Relaxed structures from a DFT study of SiH2N(C(CH3)(NCH3))(CH3) adsorbed on Sc/Si-terminated ScSi(010) (axes c < a < b)

They can include metastable forms and reference structures, such as a clean host or a free molecule. Learned potentials proposed many of the starting structures, and made any amorphous part.

A slab (C4H11N2Sc32Si33), relaxed in rev-vdW-DF2 with the first 32 atoms held:
82
Lattice="10.8048 0 0 -0.896 10.7675 0 0 0 25" pbc="T T F"
Sc 0.619 0.673 6
Sc 6.022 0.673 6
Sc 3.096 3.365 6
Sc 8.499 3.365 6
Sc 0.171 6.057 6
Sc 5.574 6.057 6
Sc 2.648 8.749 6
Sc 8.051 8.749 6
Si 3.321 0.673 6.562
Si 8.723 0.673 6.562
Si 0.395 3.365 6.562
Si 5.798 3.365 6.562
Si 2.873 6.057 6.562
Si 8.275 6.057 6.562
Si -0.053 8.749 6.562
Si 5.35 8.749 6.562
Si 4.559 2.019 8.182
Si 9.961 2.019 8.182
Si 1.634 4.711 8.182
Si 7.036 4.711 8.182
Si 4.111 7.403 8.182
Si 9.514 7.403 8.182
Si 1.186 10.095 8.182
Si 6.588 10.095 8.182
Sc 1.858 2.019 8.744
Sc 7.26 2.019 8.744
Sc 4.335 4.711 8.744
Sc 9.738 4.711 8.744
Sc 1.41 7.403 8.744
Sc 6.812 7.403 8.744
Sc 3.887 10.095 8.744
Sc 9.289 10.095 8.744
Sc 4.562 2.022 10.939
Sc 1.633 4.712 10.928
Sc 4.106 7.409 10.938
Sc 9.522 7.387 10.924
Sc 1.19 10.095 10.946
Sc 6.577 10.107 10.928
Sc 9.95 2.021 10.951
Sc 7.05 4.709 10.96
Si 1.854 2.013 11.497
Si 7.267 2.031 11.538
Si 4.352 4.72 11.502
Si 9.732 4.705 11.522
Si 1.415 7.411 11.507
Si 6.798 7.376 11.464
Si 3.875 10.099 11.511
Si 9.308 10.114 11.478
Si 8.028 8.755 12.921
Si 0.614 0.666 13.143
Si 6.004 0.693 13.15
Si 0.2 6.035 13.083
Si 3.101 3.365 13.159
Si 8.5 3.398 13.216
Si 5.598 6.07 13.154
Si 2.622 8.751 13.17
Sc 3.307 0.677 13.597
Sc 0.412 3.357 13.585
Sc 5.789 3.381 13.603
Sc 2.891 6.054 13.577
Sc 5.378 8.793 13.635
Sc 8.698 0.567 13.703
Sc 8.383 6.313 13.919
Sc -0.213 8.658 13.859
H 5.838 8.702 15.64
C 9.461 7.473 15.693
Si 7.347 9.209 15.677
N 7.977 7.469 15.841
N 10.066 8.759 15.816
H 9.78 5.33 16.125
H 0.407 6.363 16.256
C 10.13 6.332 16.45
H 6.274 6.748 16.845
H 7.687 5.679 16.98
C 7.366 6.733 16.968
H -0.025 10.3 17.034
C -0.388 9.265 17.133
H 7.286 9.594 17.153
H 9.969 6.379 17.543
H 0.418 8.672 17.609
H 9.556 9.276 17.828
H 7.61 7.181 17.948

A slab (C4H11N2Sc32Si33), relaxed in rev-vdW-DF2 with the first 32 atoms held:
82
Lattice="10.8048 0 0 -0.896 10.7675 0 0 0 25" pbc="T T F"
Sc 0.619 0.673 6
Sc 6.022 0.673 6
Sc 3.096 3.365 6
Sc 8.499 3.365 6
Sc 0.171 6.057 6
Sc 5.574 6.057 6
Sc 2.648 8.749 6
Sc 8.051 8.749 6
Si 3.321 0.673 6.562
Si 8.723 0.673 6.562
Si 0.395 3.365 6.562
Si 5.798 3.365 6.562
Si 2.873 6.057 6.562
Si 8.275 6.057 6.562
Si -0.053 8.749 6.562
Si 5.35 8.749 6.562
Si 4.559 2.019 8.182
Si 9.961 2.019 8.182
Si 1.634 4.711 8.182
Si 7.036 4.711 8.182
Si 4.111 7.403 8.182
Si 9.514 7.403 8.182
Si 1.186 10.095 8.182
Si 6.588 10.095 8.182
Sc 1.858 2.019 8.744
Sc 7.26 2.019 8.744
Sc 4.335 4.711 8.744
Sc 9.738 4.711 8.744
Sc 1.41 7.403 8.744
Sc 6.812 7.403 8.744
Sc 3.887 10.095 8.744
Sc 9.289 10.095 8.744
Sc 4.553 2.01 10.925
Sc 9.946 2.016 10.935
Sc 1.63 4.722 10.924
Sc 7.049 4.713 10.937
Sc 9.521 7.402 10.942
Sc 6.589 10.096 10.935
Sc 4.104 7.413 10.957
Sc 1.195 10.083 10.956
Si 1.835 1.999 11.463
Si 7.254 2.019 11.501
Si 4.348 4.728 11.473
Si 9.749 4.713 11.508
Si 1.423 7.399 11.539
Si 6.808 7.403 11.488
Si 3.878 10.096 11.531
Si 9.301 10.097 11.492
Si 3.084 3.357 12.947
Si 8.502 3.368 13.145
Si 5.572 6.064 13.149
Si 0.627 0.678 13.16
Si 6.024 0.674 13.155
Si 0.168 6.066 13.162
Si 2.65 8.748 13.22
Si 8.053 8.749 13.154
Sc 8.727 0.667 13.563
Sc 5.77 3.374 13.607
Sc 8.265 6.058 13.574
Sc -0.061 8.759 13.591
Sc 5.365 8.751 13.578
Sc 3.329 0.785 13.707
Sc 0.435 3.373 13.675
Sc 2.869 5.926 13.737
H 2.995 1.927 15.577
Si 3.973 3.17 15.651
H 4.255 6.213 15.803
H 9.601 2.755 15.913
N 0.672 3.689 15.887
N 2.751 4.733 15.865
C 3.523 5.804 16.531
C 10.341 3.144 16.63
C 1.601 4.318 16.553
H 2.865 6.62 16.868
H 4.12 3.074 17.184
H 9.827 3.908 17.239
H -0.156 2.313 17.289
H 4.13 5.446 17.382
C 1.488 4.556 18.035
H 0.769 5.367 18.241
H 1.108 3.656 18.539
H 2.447 4.82 18.488

A slab (C4H11N2Sc32Si33), relaxed in rev-vdW-DF2 with the first 32 atoms held:
82
Lattice="10.8048 0 0 -0.896 10.7675 0 0 0 25" pbc="T T F"
Sc 0.619 0.673 6
Sc 6.022 0.673 6
Sc 3.096 3.365 6
Sc 8.499 3.365 6
Sc 0.171 6.057 6
Sc 5.574 6.057 6
Sc 2.648 8.749 6
Sc 8.051 8.749 6
Si 3.321 0.673 6.562
Si 8.723 0.673 6.562
Si 0.395 3.365 6.562
Si 5.798 3.365 6.562
Si 2.873 6.057 6.562
Si 8.275 6.057 6.562
Si -0.053 8.749 6.562
Si 5.35 8.749 6.562
Si 4.559 2.019 8.182
Si 9.961 2.019 8.182
Si 1.634 4.711 8.182
Si 7.036 4.711 8.182
Si 4.111 7.403 8.182
Si 9.514 7.403 8.182
Si 1.186 10.095 8.182
Si 6.588 10.095 8.182
Sc 1.858 2.019 8.744
Sc 7.26 2.019 8.744
Sc 4.335 4.711 8.744
Sc 9.738 4.711 8.744
Sc 1.41 7.403 8.744
Sc 6.812 7.403 8.744
Sc 3.887 10.095 8.744
Sc 9.289 10.095 8.744
Sc 4.559 2.025 10.945
Sc 9.963 2.017 10.939
Sc 1.636 4.709 10.942
Sc 7.042 4.709 10.933
Sc 4.113 7.407 10.935
Sc 9.51 7.398 10.939
Sc 1.183 10.101 10.931
Sc 6.591 10.093 10.941
Si 1.862 2.015 11.513
Si 7.255 2.011 11.495
Si 4.334 4.713 11.5
Si 9.741 4.71 11.496
Si 1.41 7.404 11.485
Si 6.812 7.399 11.5
Si 3.885 10.108 11.496
Si 9.293 10.091 11.501
Si 3.09 3.375 13.144
Si 5.583 6.038 13.135
Si 2.645 8.769 13.062
Si 0.615 0.676 13.154
Si 6.024 0.661 13.156
Si 8.499 3.361 13.158
Si 0.173 6.06 13.155
Si 8.052 8.744 13.164
Sc 8.719 0.67 13.577
Sc 0.392 3.372 13.58
Sc 5.804 3.359 13.577
Sc 8.276 6.049 13.578
Sc 2.877 6.099 13.649
Sc -0.036 8.744 13.589
Sc 5.328 8.714 13.624
Sc 3.318 0.664 13.752
H 0.85 9.789 15.47
H 4.928 8.389 15.639
Si 3.627 7.564 15.941
H 0.881 8 15.895
N 3.574 0.582 16.043
H 3.564 2.682 15.993
C 1.17 9.02 16.212
H 5.192 1.987 16.269
C 4.11 1.871 16.494
N 2.608 9.042 16.459
C 3.199 10.266 16.595
H 5.284 10.764 16.867
H 0.62 9.261 17.138
H 4.169 7.083 17.283
C 4.444 10.335 17.437
H 3.985 2.004 17.583
H 4.727 9.35 17.819
H 5.154 0.236 18.294

A slab (C4H11N2Sc32Si33), relaxed in rev-vdW-DF2 with the first 32 atoms held:
82
Lattice="10.8048 0 0 -0.896 10.7675 0 0 0 25" pbc="T T F"
Sc 0.619 0.673 6
Sc 6.022 0.673 6
Sc 3.096 3.365 6
Sc 8.499 3.365 6
Sc 0.171 6.057 6
Sc 5.574 6.057 6
Sc 2.648 8.749 6
Sc 8.051 8.749 6
Si 3.321 0.673 6.562
Si 8.723 0.673 6.562
Si 0.395 3.365 6.562
Si 5.798 3.365 6.562
Si 2.873 6.057 6.562
Si 8.275 6.057 6.562
Si -0.053 8.749 6.562
Si 5.35 8.749 6.562
Si 4.559 2.019 8.182
Si 9.961 2.019 8.182
Si 1.634 4.711 8.182
Si 7.036 4.711 8.182
Si 4.111 7.403 8.182
Si 9.514 7.403 8.182
Si 1.186 10.095 8.182
Si 6.588 10.095 8.182
Sc 1.858 2.019 8.744
Sc 7.26 2.019 8.744
Sc 4.335 4.711 8.744
Sc 9.738 4.711 8.744
Sc 1.41 7.403 8.744
Sc 6.812 7.403 8.744
Sc 3.887 10.095 8.744
Sc 9.289 10.095 8.744
Sc 4.567 2.02 10.938
Sc 9.964 2.028 10.944
Sc 1.643 4.704 10.923
Sc 4.091 7.392 10.927
Sc 9.512 7.384 10.941
Sc 1.19 10.094 10.949
Sc 6.579 10.11 10.93
Sc 7.049 4.708 10.967
Si 1.861 2.007 11.505
Si 7.27 2.029 11.525
Si 4.353 4.71 11.508
Si 9.735 4.703 11.507
Si 1.406 7.401 11.489
Si 6.769 7.367 11.47
Si 3.871 10.097 11.494
Si 9.327 10.14 11.463
Si 8.019 8.783 12.906
Si 0.211 6.019 13.062
Si 2.6 8.746 13.141
Si 0.623 0.66 13.164
Si 6.019 0.676 13.165
Si 3.109 3.357 13.162
Si 8.506 3.404 13.201
Si 5.595 6.05 13.179
Sc 3.319 0.667 13.596
Sc 0.417 3.358 13.579
Sc 5.799 3.366 13.604
Sc 2.884 6.051 13.57
Sc 5.292 8.742 13.562
Sc 8.726 0.664 13.654
Sc 8.396 6.248 13.882
Sc -0.195 8.623 13.853
Si 7.518 8.894 15.162
H 6.006 8.752 15.558
C 9.581 7.307 15.693
N -0.531 8.544 15.828
H 7.855 10.259 15.81
N 8.104 7.394 15.908
H 9.688 5.15 16.138
H 0.429 6.027 16.181
C 10.166 6.109 16.43
H 6.375 6.968 17.036
C 7.465 6.864 17.129
H 0.186 10.065 17.07
H 7.69 5.793 17.246
C -0.329 9.095 17.151
H 10.069 6.183 17.529
H 9.52 9.275 17.686
H 0.29 8.438 17.794
H 7.797 7.389 18.041

A slab (C4H11N2Sc32Si33), relaxed in rev-vdW-DF2 with the first 32 atoms held:
82
Lattice="10.8048 0 0 -0.896 10.7675 0 0 0 25" pbc="T T F"
Sc 0.619 0.673 6
Sc 6.022 0.673 6
Sc 3.096 3.365 6
Sc 8.499 3.365 6
Sc 0.171 6.057 6
Sc 5.574 6.057 6
Sc 2.648 8.749 6
Sc 8.051 8.749 6
Si 3.321 0.673 6.562
Si 8.723 0.673 6.562
Si 0.395 3.365 6.562
Si 5.798 3.365 6.562
Si 2.873 6.057 6.562
Si 8.275 6.057 6.562
Si -0.053 8.749 6.562
Si 5.35 8.749 6.562
Si 4.559 2.019 8.182
Si 9.961 2.019 8.182
Si 1.634 4.711 8.182
Si 7.036 4.711 8.182
Si 4.111 7.403 8.182
Si 9.514 7.403 8.182
Si 1.186 10.095 8.182
Si 6.588 10.095 8.182
Sc 1.858 2.019 8.744
Sc 7.26 2.019 8.744
Sc 4.335 4.711 8.744
Sc 9.738 4.711 8.744
Sc 1.41 7.403 8.744
Sc 6.812 7.403 8.744
Sc 3.887 10.095 8.744
Sc 9.289 10.095 8.744
Sc 4.569 2.031 10.94
Sc 9.99 2.011 10.939
Sc 1.629 4.676 10.934
Sc 7.021 4.747 10.943
Sc 4.106 7.389 10.915
Sc 9.474 7.408 10.949
Sc 1.177 10.086 10.928
Sc 6.607 10.102 10.95
Si 1.372 7.365 11.45
Si 1.879 1.995 11.546
Si 7.278 2.038 11.45
Si 4.325 4.714 11.522
Si 9.728 4.71 11.477
Si 3.912 10.103 11.469
Si 9.297 10.083 11.548
Si 6.781 7.433 11.565
Si 2.619 8.718 12.915
Si 6.076 0.731 13.054
Si 8.494 3.369 13.144
Si 0.141 6.038 13.117
Si 0.642 0.659 13.181
Si 3.098 3.353 13.179
Si 5.542 6.085 13.18
Si 8.023 8.756 13.227
Sc 8.725 0.698 13.582
Sc 0.377 3.375 13.587
Sc 5.804 3.367 13.578
Sc 8.275 6.042 13.597
Sc 2.822 6.082 13.636
Sc 0.049 8.711 13.728
Sc 3.439 0.544 13.823
Sc 5.106 8.837 13.88
H 2.457 6.542 15.596
C 3.997 10.059 15.598
Si 2.023 8.069 15.694
N 3.746 0.106 15.767
N 3.819 8.604 15.801
H 6.207 10.068 15.851
H 6.288 0.876 15.997
C 5.285 10.574 16.229
H 5.632 8.098 16.839
H 4.352 6.871 16.872
C 4.543 7.952 16.916
C 3.315 0.431 17.119
H 2.377 1.004 17.073
H 1.774 7.927 17.201
H 5.312 10.444 17.327
H 4.061 1.051 17.654
H 2.233 10.296 17.732
H 4.211 8.322 17.902
